Relaxed point defects in Mg4CdSe5 (P3m1)

Each is one defect in a periodic cell, named by the atoms that it adds and removes. Nearby atoms may have rearranged, and its site needn't be the most stable one. Unless it was free, the lattice is the bulk crystal's, which may come from another functional.

Ge in place of one Se atom (Cd8GeMg32Se39, charge +1, atomic moments summing to 0.5 μB), relaxed in r2SCAN+rVV10:
80
Lattice="8.4631 0 0 4.2316 7.3293 0 0 0 34.205" pbc="T T T"
Mg 4.229 0.043 0.055
Mg 6.348 3.673 0.09
Mg 10.585 3.72 0.06
Se 4.223 2.482 0.811
Se 8.489 2.459 0.77
Se 6.343 6.141 0.76
Se 10.585 6.165 0.794
Mg 8.463 2.44 3.359
Mg 4.215 2.452 3.39
Mg 6.334 6.115 3.352
Mg 10.571 6.125 3.378
Se 4.209 0 4.143
Se 8.455 0 4.145
Se 6.342 3.664 4.127
Se 10.557 3.676 4.146
Mg 0.022 0.02 6.718
Mg 4.244 0.02 6.718
Mg 6.37 3.683 6.705
Mg 10.59 3.689 6.72
Se 4.255 2.472 7.494
Se 8.484 2.465 7.51
Se 6.369 6.126 7.506
Se 10.602 6.138 7.502
Mg 4.229 2.438 10.059
Mg 8.459 2.429 10.075
Mg 6.344 6.092 10.068
Mg 10.579 6.103 10.065
Se 6.338 3.647 10.88
Se 10.571 3.655 10.866
Se 4.228 7.31 10.884
Se 8.454 7.318 10.861
Mg 4.255 0.003 13.41
Mg 2.141 3.675 13.419
Mg 6.37 3.659 13.434
Mg 4.267 7.321 13.44
Se 8.501 2.446 14.238
Se 4.252 2.444 14.25
Se 6.395 6.104 14.265
Se 10.602 6.121 14.254
Mg 4.219 2.392 16.791
Mg 8.49 2.4 16.776
Mg 6.397 6.049 16.811
Mg 10.581 6.089 16.797
Se 2.117 3.643 17.64
Se 6.351 3.58 17.605
Se 4.264 7.274 17.584
Se 8.479 7.297 17.718
Mg 6.405 3.547 20.13
Mg 4.333 7.246 20.104
Mg 2.17 3.691 20.17
Mg 4.309 0.019 20.273
Se 6.46 5.984 20.938
Se 8.558 2.364 20.962
Se 4.251 2.472 21.108
Se 10.692 6.132 21.078
Cd 6.207 5.457 23.475
Cd 11.805 5.936 23.455
Cd 8.535 2.461 23.559
Cd 3.843 2.503 23.722
Se 6.273 3.158 24.711
Se 10.328 4.103 24.656
Se 3.201 0.135 24.779
Ge 0.693 0.203 25.012
Mg 10.536 3.8 27.222
Mg 4 0.062 27.309
Mg 6.317 3.579 27.278
Mg 8.462 0.05 27.791
Se 10.45 6.264 27.948
Se 4.13 2.509 28
Se 8.493 2.546 28.107
Se 6.303 5.981 28.159
Cd 10.441 6.139 30.648
Cd 4.132 2.449 30.677
Cd 8.457 2.499 30.788
Cd 6.299 6.008 30.861
Se 8.393 0.004 31.562
Se 4.154 0.038 31.661
Se 6.281 3.573 31.706
Se 10.566 3.749 31.666
Mg 8.455 0.023 34.185

Ge in place of one Se atom (Cd8GeMg32Se39, charge +4), relaxed in r2SCAN+rVV10:
80
Lattice="8.4631 0 0 4.2316 7.3293 0 0 0 34.205" pbc="T T T"
Se 4.299 2.317 0.727
Se 6.379 6.033 0.721
Se 8.482 2.348 0.77
Se 10.68 5.956 0.81
Mg 4.299 2.186 3.22
Mg 8.412 2.584 3.234
Mg 6.652 5.774 3.153
Mg 10.57 5.608 3.281
Se 8.609 7.07 4.129
Se 6.293 3.521 4.239
Se 2.154 3.232 4.255
Ge 4.036 6.894 5.6
Mg 8.466 7.286 6.657
Mg 2.193 3.533 6.814
Mg 6.223 3.78 6.787
Se 10.794 6.134 7.271
Se 6.011 6.4 7.313
Se 4.301 2.326 7.574
Se 8.396 2.999 7.85
Mg 8.173 0.513 8.328
Mg 4.287 2.387 10.148
Mg 6.254 6.255 10.235
Mg 8.423 2.963 10.467
Se 8.496 7.246 10.799
Se 8.432 0.342 10.879
Se 2.275 3.637 11.033
Se 6.154 3.878 10.984
Mg 10.693 6.113 11.366
Mg 4.156 0.083 13.446
Mg 2.232 3.615 13.646
Mg 6.242 3.853 13.578
Mg 8.483 0.28 13.809
Se 10.613 6.195 14.047
Se 4.324 2.425 14.331
Se 8.42 2.734 14.252
Se 6.313 6.281 14.272
Mg 10.582 6.142 16.847
Mg 4.265 2.439 16.927
Mg 8.42 2.593 16.878
Mg 6.332 6.201 16.886
Se 8.419 0.111 17.501
Se 10.6 3.703 17.54
Se 6.304 3.769 17.615
Se 8.483 7.321 17.604
Mg 8.481 0.079 20.124
Mg 2.167 3.709 20.145
Mg 4.287 0.025 20.191
Mg 6.374 3.747 20.193
Se 4.278 2.48 20.923
Se 8.502 2.516 20.908
Se 10.645 6.143 20.928
Se 6.364 6.198 20.925
Cd 4.186 2.379 23.546
Cd 8.413 2.397 23.534
Cd 6.281 6.07 23.549
Cd 10.546 6.042 23.552
Se 2.108 3.625 24.562
Se 6.332 3.648 24.552
Se 8.458 7.289 24.555
Se 12.674 7.321 24.571
Mg 0.033 0.008 27.15
Mg 2.156 3.653 27.142
Mg 6.371 3.669 27.136
Mg 8.502 7.321 27.135
Se 4.272 2.431 27.923
Se 8.495 2.454 27.907
Se 6.384 6.114 27.912
Se 10.622 6.099 27.906
Cd 4.191 2.32 30.539
Cd 8.424 2.363 30.516
Cd 6.315 6.024 30.525
Cd 10.56 6.003 30.514
Se 6.326 3.594 31.528
Se 4.217 7.266 31.544
Se 2.104 3.579 31.551
Se 8.471 7.221 31.563
Mg 2.179 3.522 34.076
Mg 6.365 3.57 34.05
Mg 4.253 7.237 34.068
Mg 8.554 7.205 34.095

Ge in place of one Se atom (Cd8GeMg32Se39, charge +3, atomic moments summing to 0.6 μB), relaxed in r2SCAN+rVV10:
80
Lattice="8.4631 0 0 4.2316 7.3293 0 0 0 34.205" pbc="T T T"
Se 6.989 5.93 0.837
Se 4.615 2.717 0.898
Se 11.009 6.233 0.95
Se 8.956 2.466 0.983
Mg 5.543 4.728 2.594
Mg 9.244 5.308 2.585
Mg 4.127 2.125 3.407
Mg 8.793 2.007 3.609
Se 6.464 2.923 4.175
Se 2.189 3.739 4.158
Se 8.129 7.078 4.187
Ge 5.629 6.818 4.355
Mg 6.17 3.549 6.641
Mg 10.476 3.731 6.743
Se 5.902 6.179 6.76
Mg 8.273 7.326 6.793
Se 4.061 2.43 7.549
Se 8.339 2.569 7.557
Se 10.31 6.108 7.68
Mg 8.225 0.069 7.977
Mg 4.045 2.533 10.126
Mg 8.326 2.685 10.151
Mg 10.295 6.088 10.263
Se 8.259 0.114 10.704
Se 6.15 3.746 10.877
Se 4.088 0.143 11.011
Se 10.447 3.697 11.038
Mg 6.193 6.216 11.324
Mg 8.202 0.164 13.52
Mg 6.172 3.651 13.5
Mg 4.153 0.16 13.611
Mg 10.456 3.743 13.611
Se 6.158 6.214 14.045
Se 8.314 2.557 14.269
Se 10.445 6.194 14.313
Se 4.094 2.557 14.385
Mg 6.216 6.172 16.829
Mg 8.341 2.51 16.881
Mg 10.472 6.169 16.919
Mg 4.115 2.515 16.968
Se 4.09 0.038 17.601
Se 8.363 0.062 17.607
Se 10.442 3.723 17.647
Se 6.239 3.752 17.618
Mg 4.184 0.065 20.196
Mg 8.447 0.078 20.202
Mg 10.537 3.74 20.224
Mg 6.327 3.753 20.208
Se 4.212 2.519 20.957
Se 8.434 2.516 20.996
Se 6.321 6.186 21.002
Se 10.555 6.198 20.956
Cd 8.44 2.441 23.626
Cd 4.207 2.453 23.591
Cd 6.332 6.104 23.629
Cd 10.55 6.125 23.584
Se 0.008 0.015 24.626
Se 4.244 0.038 24.622
Se 6.355 3.684 24.638
Se 10.59 3.709 24.609
Mg 0.172 0.041 27.185
Mg 4.391 0.076 27.188
Mg 6.52 3.723 27.205
Mg 2.272 3.756 27.178
Se 4.388 2.527 27.958
Se 8.652 2.488 27.956
Se 6.531 6.17 28.006
Se 10.744 6.196 28.005
Cd 8.681 2.37 30.553
Cd 4.366 2.469 30.556
Cd 6.538 6.097 30.619
Cd 10.745 6.152 30.615
Se 6.569 3.619 31.531
Se 2.281 3.711 31.603
Se 4.416 0.072 31.651
Se 4.457 7.314 31.704
Mg 6.9 3.54 33.982
Mg 4.764 0.184 34.117
Mg 2.487 3.82 34.085
Mg 0.529 0.033 34.198

Ge in place of one Se atom (Cd8GeMg32Se39, charge -1, atomic moments summing to 0.5 μB), relaxed in r2SCAN+rVV10:
80
Lattice="8.4631 0 0 4.2316 7.3293 0 0 0 34.205" pbc="T T T"
Mg 0.024 0.017 0.028
Mg 2.143 3.687 0.042
Mg 6.37 3.687 0.03
Mg 4.256 0.021 0.065
Se 4.264 2.475 0.817
Se 8.49 2.466 0.794
Se 6.369 6.128 0.814
Se 10.616 6.132 0.818
Mg 8.464 2.44 3.381
Mg 4.242 2.459 3.414
Mg 6.334 6.099 3.41
Mg 10.602 6.106 3.415
Se 8.46 7.323 4.104
Se 8.465 0.012 4.188
Se 6.361 3.654 4.182
Se 10.567 3.653 4.153
Mg 4.25 0.014 6.688
Mg 8.487 0.108 6.806
Mg 6.449 3.636 6.797
Mg 10.522 3.634 6.763
Se 4.254 2.458 7.429
Se 10.598 6.125 7.43
Se 6.383 6.13 7.458
Se 8.496 2.469 7.703
Mg 4.217 2.416 10
Mg 6.366 6.102 10.017
Mg 10.544 6.095 9.997
Se 2.156 3.678 10.812
Se 6.237 3.695 10.829
Se 4.212 7.183 10.814
Se 8.457 7.323 10.863
Mg 8.431 2.401 11.143
Mg 4.294 0.063 13.443
Mg 2.204 3.763 13.359
Mg 6.378 3.815 13.408
Mg 4.342 7.251 13.397
Ge 8.457 2.407 14.013
Se 4.278 2.514 14.271
Se 6.45 6.177 14.293
Se 10.627 6.154 14.278
Mg 8.412 2.394 16.605
Mg 4.199 2.438 16.824
Mg 6.316 6.076 16.832
Mg 10.564 6.068 16.828
Se 10.516 3.615 17.638
Se 6.323 3.624 17.661
Se 8.437 7.305 17.656
Se 12.66 7.301 17.667
Mg 0 0.001 20.2
Mg 4.234 -0.001 20.201
Mg 6.352 3.658 20.195
Mg 10.568 3.655 20.179
Se 4.232 2.448 21.03
Se 8.467 2.443 21.048
Se 6.354 6.108 21.034
Se 10.584 6.102 21.03
Cd 4.178 2.396 23.663
Cd 8.412 2.394 23.676
Cd 6.296 6.058 23.667
Cd 10.527 6.056 23.663
Se 6.31 3.63 24.677
Se 10.545 3.631 24.679
Se 8.43 7.296 24.673
Se 12.659 7.292 24.677
Mg 0.012 0.009 27.238
Mg 4.245 0.011 27.234
Mg 2.129 3.676 27.238
Mg 6.359 3.675 27.238
Se 4.249 2.456 28.037
Se 8.481 2.458 28.031
Se 6.366 6.123 28.032
Se 10.595 6.123 28.036
Cd 4.204 2.415 30.69
Cd 8.44 2.423 30.684
Cd 6.329 6.089 30.685
Cd 10.548 6.085 30.689
Se 6.337 3.657 31.652
Se 10.57 3.656 31.663
Se 8.454 7.32 31.679
Se 12.685 7.319 31.651
